Relaxed structures from a DFT study of these cases:
- a 2-atom Sn cluster on monolayer MoS2
- a single Sn adatom on monolayer MoS2
- a 3-atom Sn cluster on monolayer MoS2
- a 4-atom Sn cluster on monolayer MoS2
- a 5-atom Sn cluster on monolayer MoS2
- a 6-atom Sn cluster on monolayer MoS2

They can include metastable forms and reference structures, such as a clean host or a free molecule. Learned potentials proposed many of the starting structures, and made any amorphous part.

A slab (Mo16S32Sn, net moment 2 μB), relaxed in r2SCAN+rVV10:
49
Lattice="12.6896 0 0 6.3448 10.9895 0 0 0 21.6" pbc="T T F"
S 1.583 0.911 1.998
S 4.758 0.92 2.011
S 7.932 0.921 2.009
S 11.106 0.911 1.999
S 3.173 3.661 2.001
S 6.347 3.666 1.998
S 9.517 3.661 2.001
S 12.691 3.656 2.002
S 4.758 6.411 1.993
S 7.932 6.411 1.992
S 11.103 6.414 1.998
S 14.278 6.414 1.998
S 12.69 9.15 1.993
S 6.345 9.161 1.997
S 9.517 9.156 1.994
S 15.862 9.157 1.995
Mo 6.343 5.501 3.547
Mo 12.69 5.493 3.549
Mo 4.759 8.239 3.549
Mo 7.93 8.239 3.55
Mo 9.504 10.978 3.549
Mo 12.691 10.974 3.549
Mo 15.871 10.978 3.548
Mo 1.588 2.742 3.558
Mo 11.101 2.743 3.558
Mo 4.768 2.765 3.56
Mo 7.922 2.763 3.561
Mo 3.173 5.495 3.552
Mo 9.516 5.495 3.55
Mo 11.1 8.244 3.554
Mo 14.279 8.243 3.554
Mo 6.344 10.988 3.559
S 1.585 0.913 5.114
S 4.781 0.927 5.143
S 7.909 0.926 5.146
S 11.104 0.914 5.113
S 3.169 3.669 5.112
S 6.345 3.679 5.12
S 9.522 3.671 5.111
S 12.69 3.665 5.108
S 4.758 6.413 5.108
S 7.931 6.411 5.106
S 11.105 6.408 5.105
S 14.275 6.408 5.107
S 6.344 9.151 5.106
S 9.508 9.152 5.112
S 12.69 9.154 5.111
S 15.872 9.151 5.113
Sn 6.334 0.925 7.315

A slab (Mo16S32Sn, net moment 2 μB), relaxed in r2SCAN+rVV10:
49
Lattice="12.6896 0 0 6.3448 10.9895 0 0 0 21.6" pbc="T T F"
S 1.587 0.915 2.002
S 4.758 0.915 2.005
S 7.93 0.915 2.002
S 11.104 0.915 2.001
S 3.17 3.654 1.993
S 6.347 3.654 1.992
S 9.517 3.664 2.001
S 12.69 3.663 2.001
S 4.758 6.411 2.006
S 7.94 6.414 1.992
S 11.104 6.412 2.002
S 14.267 6.413 1.993
S 6.352 9.164 1.993
S 9.517 9.158 2.005
S 12.689 9.158 2.005
S 15.855 9.165 1.993
Mo 6.366 5.482 3.541
Mo 15.841 5.482 3.543
Mo 17.448 8.267 3.543
Mo 0.001 0 3.557
Mo 3.171 0 3.56
Mo 6.345 0 3.56
Mo 9.516 0 3.557
Mo 1.587 2.746 3.557
Mo 7.93 2.746 3.556
Mo 11.103 2.747 3.556
Mo 4.758 2.752 3.557
Mo 9.518 5.496 3.556
Mo 12.689 5.496 3.557
Mo 7.927 8.24 3.556
Mo 11.103 8.241 3.56
Mo 14.279 8.24 3.557
S 1.585 0.916 5.115
S 4.759 0.919 5.114
S 7.931 0.916 5.114
S 11.103 0.917 5.113
S 3.171 3.667 5.115
S 6.347 3.668 5.114
S 9.518 3.663 5.112
S 12.689 3.663 5.113
S 4.761 6.41 5.096
S 7.928 6.407 5.114
S 11.103 6.41 5.114
S 14.277 6.407 5.114
S 6.341 9.157 5.115
S 9.514 9.156 5.114
S 12.692 9.157 5.114
S 15.866 9.158 5.114
Sn 4.84 6.398 7.616

A slab (Mo16S32Sn, net moment 2 μB), relaxed in PBEsol:
49
Lattice="12.5632 0 0 6.2816 10.8801 0 0 0 21.3849" pbc="T T F"
S 1.57 0.907 1.967
S 4.711 0.906 1.969
S 7.852 0.907 1.967
S 10.993 0.905 1.966
S 3.138 3.613 1.952
S 6.284 3.612 1.95
S 9.421 3.627 1.966
S 12.565 3.627 1.966
S 4.71 6.347 1.96
S 10.993 6.347 1.967
S 7.866 6.352 1.95
S 14.121 6.351 1.952
S 6.292 9.076 1.951
S 9.423 9.067 1.969
S 12.563 9.067 1.969
S 15.693 9.076 1.951
Mo 3.14 0.001 3.527
Mo 6.282 0 3.527
Mo 1.573 2.72 3.525
Mo 4.711 2.726 3.522
Mo 7.849 2.72 3.524
Mo 10.993 2.72 3.522
Mo 6.304 5.428 3.496
Mo 9.421 5.442 3.524
Mo 12.564 5.442 3.524
Mo 15.683 5.427 3.499
Mo 7.846 8.157 3.522
Mo 10.993 8.159 3.527
Mo 14.139 8.157 3.522
Mo 17.275 8.185 3.498
Mo 6.283 10.878 3.524
Mo 15.702 10.878 3.524
S 4.714 6.346 5.049
S 1.569 0.907 5.084
S 4.711 0.912 5.082
S 7.853 0.908 5.084
S 10.992 0.908 5.082
S 3.142 3.638 5.083
S 6.281 3.64 5.082
S 9.423 3.626 5.081
S 12.562 3.626 5.082
S 7.84 6.341 5.082
S 10.992 6.345 5.084
S 14.143 6.342 5.082
S 6.272 9.06 5.083
S 9.418 9.064 5.082
S 12.567 9.064 5.082
S 15.714 9.061 5.081
Sn 4.792 6.335 7.549

A slab (Mo16S32Sn, net moment 2 μB), relaxed in rev-vdW-DF2:
49
Lattice="12.6803 0 0 6.3402 10.9815 0 0 0 21.5842" pbc="T T F"
S 1.586 0.915 1.989
S 4.755 0.914 1.992
S 7.924 0.914 1.989
S 11.095 0.914 1.988
S 3.167 3.649 1.976
S 6.342 3.648 1.974
S 9.51 3.661 1.988
S 12.681 3.661 1.988
S 4.755 6.406 1.988
S 7.937 6.41 1.974
S 11.095 6.407 1.989
S 14.255 6.409 1.976
S 6.349 9.159 1.975
S 9.511 9.152 1.992
S 12.68 9.152 1.992
S 15.842 9.159 1.975
Mo 6.363 5.478 3.533
Mo 15.828 5.477 3.536
Mo 17.436 8.262 3.535
Mo 3.169 0 3.559
Mo 6.341 0 3.559
Mo 1.587 2.745 3.556
Mo 7.923 2.745 3.555
Mo 11.095 2.745 3.555
Mo 4.755 2.751 3.554
Mo 9.51 5.493 3.555
Mo 12.68 5.493 3.555
Mo 7.92 8.233 3.554
Mo 11.095 8.235 3.559
Mo 14.27 8.233 3.554
Mo 6.342 10.98 3.555
Mo 15.849 10.98 3.555
S 1.583 0.916 5.125
S 4.755 0.92 5.125
S 7.927 0.916 5.125
S 11.095 0.915 5.123
S 3.17 3.667 5.125
S 6.341 3.669 5.124
S 9.511 3.66 5.123
S 12.68 3.66 5.123
S 4.757 6.406 5.096
S 7.918 6.401 5.124
S 11.095 6.404 5.125
S 14.271 6.402 5.124
S 6.334 9.148 5.125
S 9.506 9.149 5.125
S 12.685 9.149 5.125
S 15.857 9.149 5.124
Sn 4.825 6.395 7.631

A slab (Mo16S32Sn2), relaxed in r2SCAN+rVV10:
50
Lattice="12.6896 0 0 6.3448 10.9895 0 0 0 21.6" pbc="T T F"
S 1.598 0.924 1.994
S 4.765 0.918 2.006
S 7.927 0.917 2.008
S 11.092 0.922 1.996
S 3.178 3.667 1.999
S 6.346 3.659 2.012
S 9.513 3.667 1.999
S 12.691 3.684 1.974
S 4.758 6.406 2.003
S 7.935 6.407 2.005
S 11.104 6.418 2.007
S 14.277 6.415 2.005
S 6.344 9.126 1.967
S 9.518 9.159 2.001
S 12.688 9.164 2.011
S 15.86 9.16 2.004
Mo 11.126 2.775 3.536
Mo 14.252 2.775 3.538
Mo 6.346 10.948 3.511
Mo 6.344 0.004 3.568
Mo 4.755 2.744 3.564
Mo 7.935 2.743 3.564
Mo 6.345 5.494 3.56
Mo 9.519 5.493 3.56
Mo 12.689 5.493 3.557
Mo 15.86 5.495 3.558
Mo 4.763 8.241 3.553
Mo 7.924 8.243 3.553
Mo 11.098 8.246 3.562
Mo 14.276 8.244 3.561
Mo 9.53 10.986 3.557
Mo 15.848 10.987 3.562
S 1.55 0.899 5.091
S 4.754 0.917 5.123
S 7.934 0.917 5.125
S 11.145 0.903 5.088
S 3.156 3.66 5.11
S 6.345 3.664 5.118
S 9.537 3.658 5.112
S 12.69 3.662 5.121
S 4.758 6.41 5.113
S 7.932 6.412 5.114
S 11.103 6.413 5.116
S 14.276 6.412 5.114
S 6.344 9.161 5.104
S 9.51 9.161 5.119
S 12.689 9.157 5.12
S 15.865 9.158 5.116
Sn 1.442 1.041 7.648
Sn 11.3 1.132 7.644

A slab (Mo16S32Sn2), relaxed in r2SCAN+rVV10:
50
Lattice="12.6896 0 0 6.3448 10.9895 0 0 0 21.6" pbc="T T F"
S 1.591 0.92 2.007
S 4.755 0.918 2.01
S 7.926 0.919 2.002
S 11.105 0.918 2.002
S 3.171 3.658 2.007
S 6.346 3.657 1.998
S 9.521 3.659 2.003
S 12.695 3.66 2.01
S 4.758 6.398 1.995
S 7.95 6.4 1.974
S 11.109 6.409 2.003
S 14.276 6.408 2.002
S 6.355 9.164 1.995
S 9.523 9.16 1.999
S 12.684 9.16 2.003
S 15.834 9.174 1.967
Mo 6.38 5.501 3.537
Mo 7.943 8.209 3.538
Mo 17.413 8.262 3.512
Mo 6.343 0.001 3.561
Mo 12.694 0.013 3.558
Mo 1.59 2.745 3.569
Mo 7.932 2.748 3.559
Mo 11.105 2.745 3.562
Mo 4.758 2.752 3.565
Mo 9.518 5.495 3.556
Mo 12.693 5.495 3.562
Mo 15.854 5.484 3.56
Mo 11.103 8.241 3.559
Mo 14.277 8.248 3.552
Mo 9.512 10.988 3.565
Mo 15.859 10.986 3.552
S 1.584 0.911 5.125
S 4.759 0.916 5.12
S 7.932 0.916 5.115
S 11.103 0.912 5.117
S 3.176 3.666 5.126
S 6.351 3.68 5.11
S 9.518 3.663 5.116
S 12.689 3.664 5.122
S 7.932 6.41 5.12
S 11.104 6.41 5.116
S 14.279 6.414 5.117
S 4.766 6.452 5.092
S 6.312 9.132 5.093
S 9.506 9.145 5.111
S 12.69 9.157 5.114
S 15.863 9.158 5.104
Sn 6.379 8.95 7.649
Sn 4.983 6.491 7.651

A slab (Mo16S32Sn2), relaxed in PBEsol:
50
Lattice="12.5632 0 0 6.2816 10.8801 0 0 0 21.3849" pbc="T T F"
S 7.872 6.335 1.933
S 15.674 9.084 1.925
S 1.577 0.912 1.969
S 4.708 0.908 1.975
S 7.847 0.911 1.967
S 10.994 0.909 1.963
S 3.139 3.619 1.97
S 6.282 3.617 1.96
S 9.427 3.623 1.969
S 12.569 3.623 1.975
S 4.711 6.332 1.951
S 10.998 6.345 1.969
S 14.132 6.344 1.964
S 6.294 9.074 1.951
S 9.431 9.071 1.96
S 12.557 9.069 1.967
Mo 6.281 0 3.528
Mo 12.568 0.011 3.52
Mo 1.574 2.718 3.537
Mo 4.71 2.725 3.531
Mo 7.852 2.722 3.526
Mo 10.994 2.717 3.529
Mo 6.315 5.447 3.498
Mo 9.421 5.441 3.524
Mo 12.567 5.44 3.529
Mo 15.697 5.43 3.521
Mo 7.863 8.128 3.498
Mo 10.992 8.159 3.526
Mo 14.137 8.165 3.517
Mo 17.241 8.18 3.469
Mo 9.418 10.879 3.531
Mo 15.701 10.874 3.516
S 4.72 6.393 5.05
S 6.246 9.037 5.05
S 1.567 0.899 5.094
S 4.712 0.906 5.089
S 7.856 0.906 5.082
S 10.993 0.898 5.084
S 3.145 3.633 5.094
S 6.286 3.648 5.079
S 9.424 3.627 5.085
S 12.562 3.627 5.091
S 10.993 6.346 5.085
S 7.844 6.351 5.09
S 14.14 6.351 5.084
S 9.406 9.052 5.079
S 12.566 9.064 5.083
S 15.712 9.062 5.071
Sn 4.967 6.388 7.59
Sn 6.37 8.841 7.589

A slab (Mo16S32Sn2), relaxed in rev-vdW-DF2:
50
Lattice="12.6803 0 0 6.3402 10.9815 0 0 0 21.5842" pbc="T T F"
S 1.59 0.919 1.991
S 4.752 0.917 1.997
S 7.921 0.918 1.99
S 11.096 0.916 1.987
S 3.169 3.654 1.992
S 6.341 3.653 1.983
S 9.514 3.658 1.991
S 12.685 3.658 1.996
S 4.755 6.393 1.978
S 7.945 6.394 1.957
S 11.1 6.404 1.991
S 14.265 6.404 1.987
S 6.351 9.158 1.978
S 9.517 9.155 1.983
S 12.675 9.154 1.99
S 15.822 9.168 1.952
Mo 6.375 5.497 3.533
Mo 7.937 8.203 3.532
Mo 17.401 8.256 3.509
Mo 6.339 0.001 3.56
Mo 12.685 0.013 3.555
Mo 1.589 2.743 3.566
Mo 7.926 2.747 3.557
Mo 11.097 2.743 3.559
Mo 4.754 2.75 3.562
Mo 9.51 5.491 3.556
Mo 12.684 5.491 3.56
Mo 15.842 5.481 3.555
Mo 11.095 8.235 3.557
Mo 14.268 8.241 3.551
Mo 9.505 10.98 3.562
Mo 15.847 10.977 3.551
S 1.583 0.91 5.134
S 4.755 0.915 5.131
S 7.927 0.915 5.125
S 11.095 0.91 5.127
S 3.173 3.664 5.135
S 6.346 3.679 5.12
S 9.511 3.66 5.126
S 12.68 3.661 5.131
S 4.763 6.448 5.095
S 7.923 6.408 5.131
S 11.096 6.405 5.127
S 14.27 6.409 5.127
S 6.308 9.124 5.095
S 9.497 9.137 5.12
S 12.681 9.15 5.125
S 15.854 9.149 5.116
Sn 4.981 6.453 7.684
Sn 6.417 8.941 7.682

A slab (Mo16S32Sn3), relaxed in r2SCAN+rVV10:
51
Lattice="12.6896 0 0 6.3448 10.9895 0 0 0 21.6" pbc="T T F"
S 1.583 0.915 2.005
S 4.759 0.92 1.998
S 7.935 0.915 2.005
S 11.104 0.906 2.038
S 3.175 3.664 2.001
S 6.345 3.664 2.001
S 9.515 3.659 1.992
S 12.692 3.659 1.99
S 4.76 6.42 2.006
S 7.931 6.409 1.994
S 11.104 6.404 1.988
S 14.277 6.407 1.99
S 6.342 9.167 2.002
S 9.515 9.163 1.989
S 12.69 9.163 1.987
S 15.864 9.167 2
Mo 11.102 2.758 3.549
Mo 9.518 5.491 3.547
Mo 12.688 5.492 3.545
Mo 7.934 8.24 3.543
Mo 11.102 8.241 3.54
Mo 14.27 8.239 3.54
Mo 3.174 0.001 3.553
Mo 6.342 0 3.553
Mo 1.585 2.746 3.552
Mo 4.759 2.749 3.557
Mo 7.931 2.747 3.554
Mo 6.347 5.497 3.555
Mo 15.859 5.498 3.553
Mo 17.447 8.255 3.564
Mo 6.357 10.98 3.577
Mo 15.849 10.979 3.576
S 1.602 0.918 5.119
S 4.759 0.915 5.109
S 7.917 0.917 5.118
S 3.171 3.668 5.109
S 6.346 3.668 5.111
S 9.524 3.661 5.104
S 12.685 3.664 5.1
S 4.759 6.415 5.115
S 7.937 6.41 5.104
S 11.104 6.414 5.1
S 14.271 6.411 5.102
S 6.358 9.156 5.115
S 9.524 9.154 5.102
S 12.683 9.153 5.101
S 15.846 9.154 5.112
S 11.104 0.905 5.193
Sn 11.121 2.32 7.72
Sn 17.441 10.122 7.665
Sn 11.116 0.676 9.907

A slab (Mo16S32Sn3), relaxed in r2SCAN+rVV10:
51
Lattice="12.6896 0 0 6.3448 10.9895 0 0 0 21.6" pbc="T T F"
S 1.574 0.922 2.003
S 4.735 0.929 1.978
S 7.955 0.929 1.978
S 11.116 0.922 2.003
S 3.161 3.671 2.003
S 6.345 3.679 1.988
S 9.529 3.671 2.003
S 12.69 3.663 2.018
S 4.758 6.41 2.014
S 7.932 6.41 2.014
S 11.103 6.397 2.003
S 14.277 6.397 2.003
S 12.69 9.131 1.978
S 6.345 9.159 2.014
S 9.504 9.15 1.988
S 15.876 9.15 1.988
Mo 6.345 0 3.484
Mo 4.76 2.763 3.545
Mo 7.929 2.763 3.545
Mo 11.089 8.236 3.545
Mo 14.29 8.236 3.545
Mo 9.505 10.981 3.545
Mo 15.875 10.98 3.545
Mo 12.69 0.003 3.568
Mo 1.59 2.745 3.568
Mo 11.099 2.745 3.568
Mo 6.345 5.491 3.567
Mo 9.519 5.494 3.568
Mo 12.69 5.5 3.568
Mo 15.86 5.494 3.568
Mo 7.934 8.244 3.567
Mo 17.445 8.244 3.567
S 1.595 0.909 5.122
S 4.788 0.898 5.077
S 7.901 0.898 5.077
S 11.094 0.909 5.122
S 3.183 3.659 5.122
S 6.345 3.651 5.118
S 9.507 3.659 5.122
S 12.69 3.663 5.123
S 4.758 6.41 5.124
S 7.932 6.41 5.124
S 11.102 6.422 5.122
S 14.277 6.422 5.122
S 6.345 9.159 5.124
S 9.528 9.164 5.118
S 12.689 9.192 5.077
S 15.851 9.164 5.118
Sn 4.833 0.874 7.654
Sn 7.852 0.87 7.655
Sn 12.69 9.247 7.654

A slab (Mo16S32Sn3), relaxed in r2SCAN+rVV10:
51
Lattice="12.6896 0 0 6.3448 10.9895 0 0 0 21.6" pbc="T T F"
S 1.586 0.92 1.995
S 4.751 0.922 1.991
S 7.934 0.917 2.008
S 11.108 0.92 1.992
S 3.173 3.669 2.004
S 6.346 3.66 2
S 9.515 3.661 1.999
S 12.69 3.67 2.003
S 4.759 6.407 2.002
S 7.932 6.406 2
S 11.102 6.407 2.004
S 14.276 6.416 2.006
S 6.345 9.155 1.997
S 9.518 9.154 1.998
S 12.686 9.152 1.992
S 15.865 9.155 1.988
Mo 12.677 10.982 3.54
Mo 15.875 10.979 3.543
Mo 0.003 0.001 3.55
Mo 3.169 0.001 3.551
Mo 1.586 2.749 3.556
Mo 4.76 2.748 3.556
Mo 11.102 2.748 3.554
Mo 7.931 2.752 3.56
Mo 3.174 5.5 3.561
Mo 6.348 5.491 3.555
Mo 9.514 5.49 3.558
Mo 12.688 5.5 3.561
Mo 4.759 8.239 3.552
Mo 7.931 8.239 3.554
Mo 11.102 8.239 3.555
Mo 14.278 8.256 3.556
S 1.586 0.915 5.109
S 4.754 0.911 5.106
S 7.929 0.894 5.13
S 11.109 0.913 5.106
S 3.172 3.665 5.114
S 6.348 3.658 5.116
S 9.514 3.655 5.117
S 12.689 3.664 5.113
S 4.765 6.41 5.114
S 7.93 6.41 5.115
S 11.098 6.408 5.116
S 14.276 6.426 5.119
S 6.347 9.16 5.108
S 9.513 9.161 5.11
S 12.69 9.174 5.112
S 15.864 9.17 5.114
Sn 7.834 1.769 7.709
Sn 14.206 9.37 7.751
Sn 7.661 0.098 9.857

A slab (Mo16S32Sn3), relaxed in r2SCAN+rVV10:
51
Lattice="12.6896 0 0 6.3448 10.9895 0 0 0 21.6" pbc="T T F"
S 1.589 0.922 1.996
S 4.765 0.919 1.989
S 7.933 0.916 1.998
S 11.103 0.916 1.996
S 3.168 3.667 1.999
S 6.347 3.663 1.995
S 9.521 3.664 2.003
S 12.689 3.667 2.006
S 4.754 6.41 2
S 7.932 6.404 1.994
S 11.104 6.411 2.004
S 14.275 6.409 2.002
S 6.336 9.152 1.983
S 9.52 9.157 2.009
S 12.687 9.156 2.001
S 15.859 9.156 1.998
Mo 3.181 0.012 3.545
Mo 4.76 2.749 3.55
Mo 7.913 8.241 3.54
Mo 6.348 10.976 3.543
Mo 6.343 0.002 3.552
Mo 7.932 2.747 3.555
Mo 11.108 2.745 3.557
Mo 14.276 2.753 3.559
Mo 6.344 5.492 3.553
Mo 9.518 5.498 3.558
Mo 12.689 5.5 3.562
Mo 15.861 5.495 3.56
Mo 11.108 8.237 3.564
Mo 14.274 8.241 3.554
Mo 17.446 8.244 3.554
Mo 15.863 10.986 3.553
S 1.592 0.899 5.104
S 4.763 0.923 5.109
S 7.934 0.915 5.112
S 11.113 0.906 5.11
S 3.178 3.663 5.116
S 6.345 3.663 5.11
S 9.518 3.661 5.112
S 12.687 3.665 5.118
S 4.761 6.41 5.111
S 7.924 6.413 5.106
S 11.101 6.415 5.122
S 14.277 6.413 5.119
S 6.349 9.157 5.114
S 9.504 9.166 5.132
S 12.687 9.161 5.116
S 15.859 9.158 5.112
Sn 10.451 9.227 7.669
Sn 7.415 10.908 7.718
Sn 3.229 0.17 9.384

A slab (Mo16S32Sn3), relaxed in PBEsol:
51
Lattice="12.5632 0 0 6.2816 10.8801 0 0 0 21.3849" pbc="T T F"
S 4.684 0.923 1.933
S 7.88 0.923 1.933
S 6.282 3.645 1.949
S 12.563 9.035 1.933
S 9.407 9.058 1.949
S 15.72 9.058 1.949
S 1.556 0.914 1.966
S 11.007 0.914 1.966
S 3.127 3.636 1.966
S 9.436 3.636 1.966
S 12.563 3.627 1.982
S 4.711 6.346 1.98
S 7.852 6.346 1.98
S 10.992 6.331 1.966
S 14.135 6.331 1.966
S 6.282 9.067 1.98
Mo 6.282 0 3.44
Mo 12.563 0.003 3.536
Mo 1.575 2.717 3.535
Mo 4.713 2.734 3.508
Mo 7.85 2.734 3.508
Mo 10.988 2.717 3.535
Mo 6.282 5.435 3.535
Mo 9.425 5.439 3.536
Mo 12.563 5.445 3.535
Mo 15.702 5.439 3.536
Mo 7.857 8.163 3.535
Mo 10.979 8.155 3.508
Mo 14.147 8.155 3.508
Mo 17.27 8.163 3.535
Mo 9.411 10.871 3.508
Mo 15.715 10.871 3.508
S 4.746 0.887 5.036
S 7.817 0.887 5.036
S 12.563 9.107 5.036
S 1.583 0.899 5.091
S 10.98 0.899 5.091
S 3.154 3.619 5.091
S 6.281 3.607 5.088
S 9.409 3.619 5.091
S 12.563 3.627 5.092
S 4.71 6.346 5.095
S 7.853 6.346 5.095
S 10.992 6.362 5.091
S 14.134 6.362 5.091
S 6.282 9.068 5.095
S 9.44 9.077 5.088
S 15.686 9.077 5.088
Sn 4.777 0.87 7.598
Sn 7.788 0.87 7.598
Sn 12.563 9.142 7.598

A slab (Mo16S32Sn3), relaxed in rev-vdW-DF2:
51
Lattice="12.6803 0 0 6.3402 10.9815 0 0 0 21.5842" pbc="T T F"
S 1.572 0.922 1.989
S 4.73 0.93 1.961
S 7.95 0.93 1.961
S 11.108 0.922 1.989
S 3.158 3.668 1.989
S 6.34 3.677 1.972
S 9.522 3.668 1.989
S 12.68 3.66 2.004
S 4.755 6.406 2.001
S 7.925 6.406 2.002
S 11.095 6.392 1.989
S 14.266 6.392 1.989
S 9.496 9.143 1.972
S 12.68 9.122 1.961
S 15.865 9.143 1.972
S 6.34 9.151 2.001
Mo 6.34 0 3.479
Mo 4.757 2.761 3.542
Mo 7.923 2.761 3.542
Mo 11.081 8.23 3.542
Mo 14.28 8.23 3.542
Mo 9.498 10.972 3.542
Mo 15.863 10.972 3.542
Mo 12.68 0.003 3.566
Mo 1.59 2.743 3.566
Mo 11.091 2.743 3.566
Mo 6.34 5.486 3.566
Mo 9.512 5.489 3.566
Mo 12.68 5.496 3.566
Mo 15.848 5.489 3.566
Mo 7.929 8.239 3.566
Mo 17.431 8.239 3.566
S 1.595 0.908 5.132
S 4.787 0.897 5.083
S 7.894 0.897 5.082
S 11.086 0.908 5.132
S 6.34 3.645 5.129
S 3.181 3.656 5.132
S 9.499 3.656 5.132
S 12.68 3.66 5.134
S 4.754 6.405 5.135
S 7.926 6.405 5.135
S 11.094 6.418 5.132
S 14.267 6.418 5.132
S 6.34 9.153 5.135
S 9.524 9.159 5.13
S 12.68 9.188 5.083
S 15.837 9.159 5.129
Sn 4.81 0.885 7.691
Sn 7.875 0.886 7.69
Sn 12.681 9.214 7.691

A slab (Mo16S32Sn3), relaxed in PBEsol:
51
Lattice="12.5632 0 0 6.2816 10.8801 0 0 0 21.3849" pbc="T T F"
S 1.571 0.913 1.956
S 4.713 0.909 1.961
S 7.851 0.897 1.985
S 10.992 0.909 1.96
S 3.141 3.631 1.964
S 6.281 3.622 1.953
S 9.423 3.622 1.953
S 12.563 3.631 1.964
S 4.711 6.343 1.958
S 7.852 6.34 1.952
S 10.993 6.343 1.958
S 14.134 6.36 1.973
S 6.28 9.068 1.951
S 9.425 9.067 1.951
S 12.566 9.07 1.962
S 15.701 9.069 1.961
Mo 0.003 0.001 3.513
Mo 3.138 0.001 3.514
Mo 1.571 2.722 3.52
Mo 4.713 2.719 3.518
Mo 7.852 2.727 3.513
Mo 10.991 2.719 3.518
Mo 3.143 5.445 3.523
Mo 6.285 5.435 3.513
Mo 9.418 5.435 3.513
Mo 12.561 5.445 3.523
Mo 4.714 8.158 3.51
Mo 7.852 8.159 3.507
Mo 10.99 8.158 3.51
Mo 14.134 8.177 3.535
Mo 12.55 10.871 3.53
Mo 15.718 10.871 3.528
S 1.57 0.905 5.075
S 4.698 0.905 5.082
S 7.852 0.891 5.144
S 11.006 0.905 5.081
S 3.141 3.629 5.079
S 6.291 3.619 5.075
S 9.413 3.619 5.075
S 12.563 3.629 5.078
S 4.72 6.346 5.075
S 7.852 6.35 5.071
S 10.983 6.345 5.074
S 14.134 6.355 5.089
S 6.288 9.066 5.069
S 9.415 9.066 5.07
S 12.55 9.076 5.089
S 15.718 9.076 5.087
Sn 7.835 2.203 7.573
Sn 14.133 9.882 7.592
Sn 7.809 0.606 9.796

A slab (Mo16S32Sn3), relaxed in rev-vdW-DF2:
51
Lattice="12.6803 0 0 6.3402 10.9815 0 0 0 21.5842" pbc="T T F"
S 1.586 0.92 1.982
S 4.75 0.92 1.979
S 7.925 0.914 1.992
S 11.101 0.921 1.977
S 3.17 3.665 1.99
S 6.34 3.659 1.983
S 9.51 3.658 1.983
S 12.681 3.665 1.99
S 4.756 6.402 1.987
S 7.925 6.401 1.984
S 11.094 6.402 1.988
S 14.265 6.411 1.992
S 6.34 9.149 1.982
S 9.51 9.149 1.982
S 12.678 9.148 1.976
S 15.854 9.147 1.974
Mo 0.003 0.001 3.548
Mo 3.167 0.001 3.549
Mo 4.756 8.233 3.549
Mo 11.093 8.233 3.55
Mo 12.668 10.973 3.543
Mo 15.863 10.972 3.539
Mo 1.585 2.747 3.556
Mo 4.757 2.745 3.554
Mo 11.094 2.745 3.553
Mo 7.925 2.75 3.553
Mo 3.172 5.495 3.558
Mo 6.343 5.487 3.553
Mo 9.507 5.486 3.554
Mo 12.679 5.495 3.558
Mo 7.925 8.234 3.55
Mo 14.267 8.25 3.554
S 1.585 0.914 5.12
S 4.75 0.911 5.118
S 7.926 0.896 5.141
S 11.1 0.91 5.116
S 3.171 3.663 5.124
S 6.346 3.654 5.124
S 9.504 3.652 5.126
S 12.68 3.662 5.124
S 4.76 6.405 5.124
S 7.925 6.407 5.123
S 11.09 6.405 5.124
S 14.266 6.42 5.129
S 6.343 9.153 5.118
S 9.507 9.153 5.118
S 12.678 9.163 5.121
S 15.853 9.165 5.121
Sn 7.855 1.904 7.725
Sn 14.24 9.464 7.8
Sn 7.812 0.236 9.924

A slab (Mo16S32Sn4), relaxed in r2SCAN+rVV10:
52
Lattice="12.6896 0 0 6.3448 10.9895 0 0 0 21.6" pbc="T T F"
S 1.584 0.914 1.994
S 4.76 0.917 1.993
S 7.933 0.916 1.996
S 11.102 0.918 2.005
S 3.179 3.664 1.991
S 6.346 3.665 1.996
S 9.518 3.664 2.001
S 12.684 3.667 1.993
S 4.759 6.411 2.005
S 7.932 6.408 2.005
S 11.104 6.404 1.993
S 14.271 6.408 2.013
S 6.342 9.156 2.008
S 9.515 9.157 1.994
S 12.694 9.163 1.991
S 15.863 9.159 2.005
Mo 3.175 0.001 3.549
Mo 6.345 0.003 3.549
Mo 1.591 2.75 3.541
Mo 4.761 2.746 3.549
Mo 7.928 2.746 3.549
Mo 11.108 8.245 3.541
Mo 9.515 0.002 3.559
Mo 12.689 0.003 3.559
Mo 11.103 2.748 3.559
Mo 3.18 5.487 3.558
Mo 6.345 5.492 3.559
Mo 9.517 5.494 3.559
Mo 12.679 5.489 3.562
Mo 7.933 8.24 3.559
Mo 17.445 8.241 3.565
Mo 14.272 8.253 3.558
S 1.592 0.919 5.11
S 4.76 0.917 5.106
S 7.925 0.919 5.113
S 11.102 0.912 5.122
S 3.177 3.654 5.113
S 6.344 3.656 5.113
S 9.511 3.66 5.118
S 12.697 3.651 5.098
S 4.761 6.406 5.12
S 7.927 6.411 5.122
S 11.097 6.423 5.098
S 14.274 6.41 5.108
S 6.348 9.16 5.115
S 9.523 9.161 5.11
S 12.684 9.167 5.113
S 15.86 9.162 5.12
Sn 14.426 6.503 7.876
Sn 13.059 3.976 8.143
Sn 11.553 6.567 8.142
Sn 10.284 4.097 8.646
